Relaxed structures: Cmce Ba5Sb4(100) on F-43m DyNiSb(100)

1 cell of Ba5Sb4(100) on 4 of DyNiSb(100), with [010] along [01-1]; the film is strained by −1.8% and −2.3% in the plane and +1.4% along its normal. The learned potential PET-MAD placed the film on the substrate, for up to three pairs of terminations. DFT then relaxed up to 6 Å on each side of the interface, with the rest of the substrate held and the rest of the film rigid, and the same atoms of each slab alone.

The interface (30 Ba, 28 Dy, 28 Ni and 52 Sb atoms), relaxed in r2SCAN+rVV10:
138
Lattice="0 8.9006 0 -8.9006 0 0 0 0 61.44" pbc="T T F"
Ni -6.674 0.003 6.728
Ni -2.224 4.453 6.728
Dy -4.367 0.003 7.918
Dy -0.086 0.004 7.918
Sb -6.678 2.218 7.875
Sb -2.228 2.236 7.877
Dy -8.818 4.453 7.918
Dy -4.537 4.454 7.918
Sb -6.679 6.686 7.877
Sb -2.227 6.668 7.875
Ni -4.45 2.228 9.492
Ni 0 2.228 9.492
Ni -4.451 6.678 9.492
Ni 0 6.678 9.492
Sb -4.445 0 11.057
Sb -0.01 0.001 11.058
Dy -6.676 2.219 11.056
Dy -2.227 2.232 11.057
Sb -8.895 4.45 11.057
Sb -4.461 4.451 11.058
Dy -6.677 6.683 11.057
Dy -2.225 6.669 11.056
Ni -6.675 0 12.63
Ni -2.225 0 12.63
Ni -6.675 4.45 12.63
Ni -2.225 4.45 12.63
Dy -4.45 0 14.203
Dy 0 0 14.203
Sb -6.675 2.225 14.203
Sb -2.225 2.225 14.203
Dy -4.45 4.45 14.203
Dy 0 4.45 14.203
Sb -6.675 6.675 14.203
Sb -2.225 6.675 14.203
Ni -4.45 2.225 15.776
Ni 0 2.225 15.776
Ni -4.45 6.675 15.776
Ni 0 6.675 15.776
Sb -4.45 0 17.35
Sb 0 0 17.35
Dy -6.675 2.225 17.35
Dy -2.225 2.225 17.35
Sb -4.45 4.45 17.35
Sb 0 4.45 17.35
Dy -6.675 6.675 17.35
Dy -2.225 6.675 17.35
Ni -6.675 0 18.923
Ni -2.225 0 18.923
Ni -6.675 4.45 18.923
Ni -2.225 4.45 18.923
Dy -4.45 0 20.497
Dy 0 0 20.497
Sb -6.675 2.225 20.497
Sb -2.225 2.225 20.497
Dy -4.45 4.45 20.497
Dy 0 4.45 20.497
Sb -6.675 6.675 20.497
Sb -2.225 6.675 20.497
Ni -4.45 2.225 22.07
Ni 0 2.225 22.07
Ni -4.45 6.675 22.07
Ni 0 6.675 22.07
Dy -6.682 2.228 23.634
Dy -2.218 2.228 23.648
Sb -4.452 4.444 23.628
Dy -6.669 6.678 23.634
Dy -2.232 6.678 23.648
Sb -8.899 8.894 23.628
Sb -4.449 0.004 23.654
Sb -0.002 4.454 23.654
Ni -6.676 0.014 25.179
Ni -2.214 0.015 25.192
Ni -6.675 4.464 25.179
Ni -2.237 4.466 25.192
Dy -4.455 4.373 26.713
Dy -8.897 8.823 26.714
Sb -6.724 2.224 26.78
Sb -2.156 2.232 26.829
Sb -6.628 6.674 26.781
Sb -2.295 6.683 26.829
Dy -4.442 0.174 26.85
Dy -0.008 4.625 26.85
Ni -8.865 2.267 28.11
Ni -4.486 6.718 28.11
Sb -8.885 4.123 29.872
Sb -4.465 8.573 29.872
Ba -5.986 2.611 30.367
Ba -7.364 7.061 30.368
Ba -1.578 1.258 30.549
Ba -2.872 5.708 30.546
Sb -7.886 0.693 33.117
Sb -3.447 3.105 33.112
Sb -5.464 5.143 33.117
Sb -1.001 7.555 33.112
Ba -8.88 4.127 33.25
Ba -4.469 8.577 33.25
Ba -1.476 1.181 35.79
Ba -5.927 2.613 35.79
Ba -2.973 5.631 35.79
Ba -7.422 7.063 35.79
Sb 0.001 4.122 36.749
Sb -4.449 8.572 36.748
Sb -4.449 4.123 38.581
Sb 0.001 8.572 38.581
Ba -2.973 1.181 39.54
Ba -7.423 2.613 39.54
Ba -1.476 5.631 39.541
Ba -5.926 7.064 39.541
Sb -5.467 0.691 42.18
Sb -1.017 3.104 42.181
Ba -4.449 4.122 42.18
Sb -7.881 5.14 42.18
Sb -3.432 7.554 42.181
Ba 0.001 8.572 42.18
Ba -2.973 1.181 44.821
Ba -7.422 2.612 44.821
Ba -1.476 5.632 44.821
Ba -5.927 7.063 44.821
Sb -4.449 4.122 45.779
Sb 0.001 8.572 45.78
Sb 0.001 4.122 47.612
Sb -4.449 8.573 47.612
Ba -1.476 1.181 48.572
Ba -5.926 2.613 48.571
Ba -2.973 5.631 48.571
Ba -7.423 7.063 48.571
Ba -8.899 4.124 51.147
Ba -4.448 8.572 51.146
Sb -7.888 0.681 51.233
Sb -3.435 3.108 51.24
Sb -5.465 5.13 51.238
Sb -1.012 7.558 51.237
Ba -1.622 1.295 53.778
Ba -6.076 2.498 53.781
Ba -2.825 5.742 53.772
Ba -7.276 6.952 53.773
Sb -8.898 4.124 54.701
Sb -4.447 8.57 54.696

The strained slab of Cmce Ba5Sb4(100) alone (30 Ba and 24 Sb atoms), relaxed in r2SCAN+rVV10:
54
Lattice="0 8.9006 0 -8.9006 0 0 0 0 38.4" pbc="T T F"
Sb -8.898 4.118 6.723
Sb -4.448 8.569 6.722
Ba -1.584 1.255 7.554
Ba -6.034 2.531 7.555
Ba -2.859 5.707 7.556
Ba -7.309 6.98 7.557
Sb -7.886 0.68 10.149
Sb -3.436 3.107 10.149
Sb -5.457 5.13 10.149
Sb -1.008 7.558 10.15
Ba -8.897 4.118 10.209
Ba -4.447 8.569 10.209
Ba -1.474 1.178 12.811
Ba -5.924 2.61 12.811
Ba -2.97 5.628 12.811
Ba -7.42 7.06 12.811
Sb -8.898 4.119 13.77
Sb -4.447 8.569 13.77
Sb -4.447 4.12 15.603
Sb -8.898 8.569 15.602
Ba -2.97 1.178 16.562
Ba -7.42 2.61 16.562
Ba -1.474 5.628 16.562
Ba -5.924 7.061 16.562
Sb -5.465 0.687 19.202
Sb -1.014 3.101 19.203
Ba -4.447 4.119 19.202
Sb -7.879 5.137 19.201
Sb -3.43 7.551 19.202
Ba -8.898 8.569 19.202
Ba -2.97 1.178 21.842
Ba -7.42 2.609 21.842
Ba -1.474 5.629 21.842
Ba -5.924 7.06 21.842
Sb -4.447 4.119 22.801
Sb -8.898 8.569 22.801
Sb -8.898 4.119 24.633
Sb -4.447 8.57 24.634
Ba -1.474 1.178 25.593
Ba -5.924 2.61 25.593
Ba -2.97 5.628 25.593
Ba -7.42 7.06 25.593
Ba -8.897 4.121 28.168
Ba -4.446 8.569 28.167
Sb -7.885 0.678 28.255
Sb -3.433 3.105 28.262
Sb -5.463 5.127 28.26
Sb -1.01 7.555 28.259
Ba -1.62 1.292 30.799
Ba -6.074 2.495 30.802
Ba -2.823 5.739 30.793
Ba -7.273 6.949 30.794
Sb -8.896 4.12 31.723
Sb -4.445 8.567 31.717
